Relaxed structures from a DFT study of a free-standing (100) film of 6 cation layers cut from antipolar orthorhombic (Pbca) ZrO2; indexed on a 10.1 × 5.3 × 5.1 Å cell, 1×2 cell, bare

They can include metastable forms, forms that only their symmetry keeps from distorting, and reference structures, such as a clean host or a free molecule. Many lattices were held, and may come from another functional. Learned potentials proposed many of the starting structures, and made any amorphous part.

A film (48 O and 24 Zr atoms), relaxed in r2SCAN+rVV10:
72
Lattice="5.0853 0 0 0 10.5254 0 0 0 28.3" pbc="T T F"
O 2.09 3.449 7.008
O 4.633 4.44 7.008
O 2.09 8.712 7.008
O 4.633 9.703 7.008
Zr 3.75 2.97 8
Zr 1.208 4.919 8.001
Zr 3.75 8.233 8
Zr 1.208 10.181 8.001
O 2.517 1.208 8.829
O 5.059 1.419 8.83
O 2.517 6.47 8.829
O 5.059 6.681 8.83
O 0.033 3.93 9.435
O 2.575 3.958 9.435
O 0.033 9.193 9.435
O 2.575 9.221 9.435
Zr 3.817 0.227 10.275
Zr 1.275 2.399 10.275
Zr 3.817 5.49 10.275
Zr 1.275 7.662 10.275
O 0.645 0.658 11.225
O 3.188 1.967 11.225
O 0.645 5.92 11.225
O 3.188 7.23 11.225
O 0.667 3.275 12.049
O 3.209 4.613 12.048
O 0.667 8.538 12.049
O 3.209 9.876 12.048
Zr 3.832 2.822 12.99
Zr 1.289 5.066 12.99
Zr 3.832 8.084 12.99
Zr 1.289 10.329 12.99
O 5.076 1.252 13.917
O 2.533 1.373 13.917
O 5.076 6.515 13.917
O 2.533 6.636 13.917
O 2.55 3.883 14.383
O 0.007 4.005 14.383
O 2.55 9.146 14.383
O 0.007 9.268 14.383
Zr 3.794 0.19 15.31
Zr 1.251 2.435 15.31
Zr 3.794 5.453 15.31
Zr 1.251 7.697 15.31
O 1.873 0.644 16.252
O 4.416 1.982 16.251
O 1.873 5.907 16.252
O 4.416 7.245 16.251
O 1.895 3.29 17.075
O 4.437 4.6 17.075
O 1.895 8.553 17.075
O 4.437 9.862 17.075
Zr 3.808 2.859 18.025
Zr 1.265 5.031 18.025
Zr 3.808 8.121 18.025
Zr 1.265 10.293 18.025
O 2.507 1.3 18.866
O 5.05 1.328 18.866
O 2.507 6.563 18.866
O 5.05 6.59 18.866
O 0.023 3.839 19.47
O 2.566 4.051 19.471
O 0.023 9.102 19.47
O 2.566 9.313 19.471
Zr 3.875 0.34 20.3
Zr 1.332 2.288 20.3
Zr 3.875 5.603 20.3
Zr 1.332 7.551 20.3
O 0.45 0.818 21.292
O 2.992 1.81 21.292
O 0.45 6.081 21.292
O 2.992 7.072 21.292

A film (48 O and 24 Zr atoms), relaxed in r2SCAN+rVV10:
72
Lattice="5.0853 0 0 0 10.5254 0 0 0 28.3" pbc="T T F"
O 0.384 3.468 6.99
O 2.926 4.424 6.99
O 2.107 8.703 7.042
O 4.65 9.715 7.042
Zr 3.846 2.962 7.991
Zr 1.304 4.931 7.991
Zr 3.771 8.231 8.022
Zr 1.228 10.187 8.022
O 2.552 1.268 8.705
O 0.009 6.624 8.705
O 0.005 1.373 8.948
O 2.547 6.519 8.948
O 2.484 3.923 9.428
O 5.027 3.969 9.428
O 0.042 9.157 9.462
O 2.585 9.26 9.462
Zr 3.834 0.232 10.296
Zr 1.263 2.412 10.29
Zr 3.805 5.48 10.29
Zr 1.292 7.66 10.296
O 3.171 1.962 11.221
O 0.629 5.929 11.22
O 0.666 0.645 11.266
O 3.208 7.246 11.266
O 0.637 3.289 12.042
O 3.179 4.602 12.042
O 0.704 8.527 12.089
O 3.247 9.89 12.088
Zr 3.825 2.818 13.002
Zr 1.283 5.074 13.001
Zr 3.846 8.09 13.015
Zr 1.303 10.326 13.015
O 5.079 1.259 13.934
O 2.538 1.379 13.938
O 5.08 6.512 13.937
O 2.537 6.632 13.934
O 2.543 3.888 14.385
O 0 4.003 14.386
O 2.567 9.143 14.416
O 0.024 9.273 14.416
Zr 3.803 0.192 15.328
Zr 1.251 2.437 15.329
Zr 3.794 5.454 15.329
Zr 1.26 7.698 15.328
O 1.876 0.647 16.269
O 4.422 1.986 16.271
O 1.88 5.906 16.271
O 4.419 7.244 16.269
O 1.904 3.293 17.09
O 4.446 4.599 17.09
O 1.897 8.551 17.097
O 4.439 9.866 17.097
Zr 3.814 2.86 18.044
Zr 1.271 5.031 18.045
Zr 3.813 8.122 18.042
Zr 1.271 10.294 18.042
O 2.513 1.301 18.883
O 5.056 1.329 18.884
O 2.514 6.563 18.884
O 5.056 6.591 18.883
O 0.03 3.841 19.488
O 2.572 4.051 19.489
O 0.029 9.103 19.489
O 2.572 9.314 19.49
Zr 3.881 0.34 20.317
Zr 1.338 2.288 20.319
Zr 3.881 5.604 20.318
Zr 1.339 7.552 20.317
O 0.456 0.818 21.31
O 2.999 1.81 21.31
O 0.456 6.082 21.309
O 2.998 7.073 21.31

A film (48 O and 24 Zr atoms), relaxed in r2SCAN+rVV10:
72
Lattice="5.0853 0 0 0 10.5254 0 0 0 28.4" pbc="T T F"
O 0.376 3.468 7.02
O 2.918 4.422 7.02
O 2.099 8.702 7.071
O 4.641 9.714 7.072
Zr 3.84 2.961 8.021
Zr 1.297 4.93 8.023
Zr 3.762 8.229 8.053
Zr 1.219 10.185 8.051
O 2.544 1.266 8.738
O 0.001 6.623 8.736
O 5.082 1.371 8.979
O 2.54 6.518 8.978
O 2.477 3.921 9.459
O 5.019 3.967 9.458
O 0.034 9.156 9.493
O 2.576 9.258 9.492
Zr 3.826 0.23 10.326
Zr 1.255 2.409 10.32
Zr 3.798 5.478 10.322
Zr 1.283 7.659 10.327
O 0.624 5.925 11.248
O 0.654 0.646 11.301
O 3.16 1.958 11.255
O 3.204 7.246 11.294
O 0.627 3.285 12.072
O 3.173 4.598 12.074
O 0.697 8.527 12.12
O 3.236 9.889 12.119
Zr 3.822 2.814 13.033
Zr 1.27 5.07 13.032
Zr 3.833 8.088 13.047
Zr 1.299 10.324 13.046
O 5.083 1.259 13.981
O 2.541 1.372 13.985
O 5.06 6.505 13.954
O 2.517 6.633 13.951
O 2.535 3.881 14.415
O 5.079 3.995 14.418
O 2.559 9.145 14.449
O 0.016 9.274 14.446
Zr 3.806 0.183 15.367
Zr 1.254 2.439 15.367
Zr 3.776 5.454 15.354
Zr 1.243 7.69 15.354
O 1.903 0.657 16.326
O 4.449 1.969 16.328
O 1.839 5.889 16.281
O 4.378 7.252 16.279
O 1.916 3.297 17.144
O 4.422 4.608 17.098
O 1.871 8.534 17.106
O 4.452 9.855 17.151
Zr 3.821 2.845 18.079
Zr 1.25 5.025 18.075
Zr 3.792 8.122 18.072
Zr 1.278 10.302 18.077
O 0.057 1.288 18.942
O 2.599 1.334 18.941
O 2.499 6.522 18.907
O 5.041 6.624 18.907
O 5.079 3.884 19.421
O 2.537 9.263 19.422
O 2.532 3.99 19.663
O 5.075 9.158 19.664
Zr 3.856 5.597 20.349
Zr 1.314 7.553 20.346
Zr 3.779 0.326 20.377
Zr 1.237 2.295 20.379
O 0.434 6.068 21.327
O 2.976 7.08 21.329
O 2.158 0.834 21.38
O 4.7 1.788 21.38
